Relaxed structures: P-3m1 PtSe2(0001) on Fm-3m GeTe(111)

8 cells of PtSe2(0001) on 6 of GeTe(111), with [11-20] along [1-21]; the film is strained by −2.4% and −2.4% in the plane and +4.0% along its normal. The learned potential PET-MAD placed the film on the substrate, for up to three pairs of terminations. DFT then relaxed up to 6 Å on each side of the interface, with the rest of the substrate held and the rest of the film rigid, and the same atoms of each slab alone.

The interface (42 Ge, 24 Pt, 48 Se and 42 Te atoms), relaxed in r2SCAN+rVV10:
156
Lattice="0 7.2808 0 -12.6107 0 0 0 0 53.76" pbc="T T F"
Ge -10.495 6.057 6.989
Ge -6.291 6.057 6.989
Ge -2.088 6.057 6.989
Te -10.505 1.146 8.379
Te -6.301 1.146 8.379
Te -2.098 1.146 8.379
Te -12.596 4.823 8.36
Te -8.393 4.823 8.36
Te -4.189 4.823 8.36
Ge -12.603 0.042 9.914
Ge -8.399 0.042 9.914
Ge -4.196 0.042 9.914
Ge -10.504 3.708 10.431
Ge -6.301 3.708 10.431
Ge -2.097 3.708 10.431
Te -12.607 2.41 11.896
Te -8.403 2.41 11.896
Te -4.2 2.41 11.896
Te -10.508 6.015 11.982
Te -6.304 6.015 11.982
Te -2.101 6.015 11.982
Ge -10.509 1.214 13.664
Ge -6.305 1.214 13.664
Ge -2.102 1.214 13.664
Ge -8.407 4.854 13.664
Ge -4.204 4.854 13.664
Ge 0 4.854 13.664
Te -8.407 0 15.38
Te -4.204 0 15.38
Te 0 0 15.38
Te -10.509 3.64 15.38
Te -6.305 3.64 15.38
Te -2.102 3.64 15.38
Ge -8.407 2.427 17.096
Ge -4.204 2.427 17.096
Ge 0 2.427 17.096
Ge -10.509 6.067 17.096
Ge -6.305 6.067 17.096
Ge -2.102 6.067 17.096
Te -10.509 1.214 18.812
Te -6.305 1.214 18.812
Te -2.102 1.214 18.812
Te -8.407 4.854 18.812
Te -4.204 4.854 18.812
Te 0 4.854 18.812
Ge -8.407 0 20.528
Ge -4.204 0 20.528
Ge 0 0 20.528
Ge -10.509 3.64 20.528
Ge -6.305 3.64 20.528
Ge -2.102 3.64 20.528
Te -8.407 2.427 22.244
Te -4.204 2.427 22.244
Te 0 2.427 22.244
Te -10.509 6.067 22.244
Te -6.305 6.067 22.244
Te -2.102 6.067 22.244
Ge -10.509 1.214 23.96
Ge -6.305 1.214 23.96
Ge -2.102 1.214 23.96
Ge -8.407 4.854 23.96
Ge -4.204 4.854 23.96
Ge 0 4.854 23.96
Te -10.505 3.682 25.641
Te -6.303 3.671 25.638
Te -2.108 3.678 25.636
Te -12.605 0.032 25.701
Te -8.398 0.034 25.69
Te -4.213 0.025 25.682
Ge -10.533 6.007 27.166
Ge -2.069 6.008 27.17
Ge -6.308 6.06 27.15
Ge -4.211 2.373 27.647
Ge -12.603 2.407 27.674
Ge -8.404 2.379 27.651
Te 0.001 5.011 29.03
Te -6.308 1.147 29.11
Te -2.099 1.261 29.228
Te -8.366 4.918 29.222
Te -10.505 1.303 29.265
Te -4.224 4.882 29.252
Ge -2.036 3.67 30.448
Ge -6.322 3.524 30.472
Ge -10.533 3.739 30.464
Se -12.53 1.256 32.96
Se -9.337 3.052 33.023
Se -12.538 4.892 32.973
Se -9.345 6.714 33.003
Se -3.091 6.719 33.027
Se -6.207 1.256 33.092
Se -3.124 3.075 33.05
Se -6.204 4.922 33.095
Pt -11.478 3.072 34.331
Pt -11.476 6.717 34.327
Pt -8.319 1.235 34.414
Pt -2.011 1.255 34.357
Pt -8.329 4.895 34.395
Pt -2.023 4.897 34.367
Pt -5.188 3.083 34.462
Pt -5.153 6.73 34.455
Se -10.448 1.25 35.698
Se -0.946 3.076 35.69
Se -10.451 4.9 35.692
Se -0.957 6.713 35.682
Se -4.077 1.282 35.775
Se -7.322 3.07 35.783
Se -4.096 4.904 35.777
Se -7.273 6.691 35.775
Se -12.482 1.255 38.693
Se -6.177 1.255 38.693
Se -9.33 3.075 38.693
Se -3.024 3.075 38.693
Se -12.482 4.895 38.693
Se -6.177 4.895 38.693
Se -9.33 6.715 38.693
Se -3.024 6.715 38.693
Pt -8.28 1.256 40.053
Pt -1.974 1.256 40.053
Pt -11.432 3.076 40.053
Pt -5.127 3.076 40.053
Pt -8.28 4.896 40.053
Pt -1.974 4.896 40.053
Pt -11.432 6.717 40.053
Pt -5.127 6.717 40.053
Se -10.382 1.257 41.411
Se -4.077 1.257 41.411
Se -7.229 3.077 41.411
Se -0.924 3.077 41.411
Se -10.382 4.897 41.411
Se -4.077 4.897 41.411
Se -7.229 6.717 41.411
Se -0.924 6.717 41.411
Se -12.478 1.253 44.19
Se -6.173 1.253 44.19
Se -9.325 3.074 44.19
Se -3.02 3.074 44.19
Se -12.478 4.894 44.19
Se -6.173 4.894 44.19
Se -9.325 6.714 44.19
Se -3.02 6.714 44.19
Pt -8.274 1.255 45.531
Pt -1.968 1.255 45.531
Pt -11.426 3.075 45.531
Pt -5.121 3.075 45.531
Pt -8.274 4.895 45.531
Pt -1.968 4.895 45.531
Pt -11.426 6.715 45.531
Pt -5.121 6.715 45.531
Se -10.376 1.255 46.893
Se -4.07 1.255 46.893
Se -7.223 3.076 46.893
Se -0.917 3.076 46.893
Se -10.376 4.896 46.893
Se -4.07 4.896 46.893
Se -7.223 6.716 46.893
Se -0.917 6.716 46.893

The strained slab of P-3m1 PtSe2(0001) alone (24 Pt and 48 Se atoms), relaxed in r2SCAN+rVV10:
72
Lattice="0 7.2808 0 -12.6107 0 0 0 0 26.88" pbc="T T F"
Se -12.524 1.259 6.546
Se -6.219 1.26 6.548
Se -9.372 3.079 6.548
Se -3.066 3.08 6.548
Se -12.524 4.9 6.548
Se -6.22 4.9 6.548
Se -9.372 6.72 6.547
Se -3.066 6.72 6.548
Pt -8.321 1.259 7.903
Pt -2.015 1.259 7.903
Pt -11.475 3.079 7.903
Pt -5.168 3.08 7.903
Pt -8.322 4.9 7.903
Pt -2.015 4.9 7.903
Pt -11.474 6.721 7.903
Pt -5.168 6.72 7.903
Se -10.423 1.26 9.242
Se -4.117 1.26 9.241
Se -7.271 3.08 9.241
Se -0.965 3.08 9.242
Se -10.424 4.9 9.241
Se -4.117 4.9 9.242
Se -7.27 6.72 9.242
Se -0.965 6.72 9.242
Se -12.517 1.263 12.084
Se -6.212 1.263 12.084
Se -9.364 3.083 12.084
Se -3.059 3.083 12.084
Se -12.517 4.903 12.084
Se -6.212 4.903 12.084
Se -9.364 6.723 12.084
Se -3.059 6.723 12.084
Pt -8.315 1.264 13.444
Pt -2.009 1.264 13.444
Pt -11.467 3.084 13.444
Pt -5.162 3.084 13.444
Pt -8.315 4.904 13.444
Pt -2.009 4.904 13.444
Pt -11.467 6.725 13.444
Pt -5.162 6.725 13.444
Se -10.416 1.265 14.802
Se -4.111 1.265 14.802
Se -7.264 3.085 14.802
Se -0.958 3.085 14.802
Se -10.416 4.905 14.802
Se -4.111 4.905 14.802
Se -7.264 6.725 14.802
Se -0.958 6.725 14.802
Se -12.512 1.262 17.581
Se -6.207 1.262 17.581
Se -9.36 3.082 17.581
Se -3.055 3.082 17.581
Se -12.512 4.902 17.581
Se -6.207 4.902 17.581
Se -9.36 6.722 17.581
Se -3.055 6.722 17.581
Pt -8.308 1.263 18.921
Pt -2.003 1.263 18.921
Pt -11.461 3.083 18.921
Pt -5.155 3.083 18.921
Pt -8.308 4.903 18.921
Pt -2.003 4.903 18.921
Pt -11.461 6.723 18.921
Pt -5.155 6.723 18.921
Se -10.41 1.264 20.283
Se -4.105 1.264 20.283
Se -7.257 3.084 20.283
Se -0.952 3.084 20.283
Se -10.41 4.904 20.283
Se -4.105 4.904 20.283
Se -7.257 6.724 20.283
Se -0.952 6.724 20.283
